Relaxed surfaces of La2BiO2 (I4/mmm)

Miller indices refer to the conventional cell with roughly a = 4.1 Å, c = 14.2 Å. A slab's termination, or an adsorbate's site, needn't be the most stable one. Unless it was free, the lattice is the bulk crystal's, which may come from another functional.

A (001) slab with Bi2 beyond the crystal's formula (6 Bi, 8 La and 8 O atoms), relaxed in r2SCAN+rVV10:
22
Lattice="4.0607 0 0 0 8.1214 0 0 0 29.7779" pbc="T T F"
Bi 0 0.517 7.568
Bi 0 3.544 7.568
La 2.03 6.091 10.09
La 2.03 2.03 10.219
O 0 6.091 11.256
O 2.03 4.113 11.365
O 2.03 8.069 11.365
O 0 2.03 11.456
La 0 4.092 12.581
La 0 8.09 12.581
Bi 2.03 2.03 14.883
Bi 2.03 6.091 14.894
La 0 0.031 17.197
La 0 4.029 17.197
O 0 6.091 18.322
O 2.03 0.052 18.413
O 2.03 4.008 18.413
O 0 2.03 18.522
La 2.03 6.091 19.559
La 2.03 2.03 19.688
Bi 0 4.577 22.21
Bi 0 7.605 22.21

A (001) slab (4 Bi, 8 La and 8 O atoms), relaxed in r2SCAN+rVV10:
20
Lattice="4.0607 0 0 0 8.1214 0 0 0 29.7779" pbc="T T F"
Bi 0 0 8.027
La 2.03 1.904 10.158
La 2.03 6.218 10.158
O 2.03 4.061 11.163
O 0 2.029 11.39
O 0 6.092 11.39
O 2.03 0 11.486
La 0 4.061 12.514
La 0 0 12.662
Bi 2.03 2.03 14.889
Bi 2.03 6.091 14.889
La 0 4.061 17.116
La 0 0 17.264
O 2.03 4.061 18.292
O 0 2.031 18.388
O 0 6.09 18.388
O 2.03 0 18.614
La 2.03 2.157 19.62
La 2.03 5.964 19.62
Bi 0 4.061 21.751

A (001) slab with La2O2 beyond the crystal's formula (1 Bi, 4 La and 4 O atoms), relaxed in r2SCAN+rVV10:
9
Lattice="4.0607 0 0 0 4.0607 0 0 0 25.141" pbc="T T F"
La 0 0 8.12
O 2.03 0 9.178
O 0 2.03 9.178
La 2.03 2.03 10.568
Bi 0 0 12.571
La 2.03 2.03 14.573
O 2.03 0 15.963
O 0 2.03 15.963
La 0 0 17.021
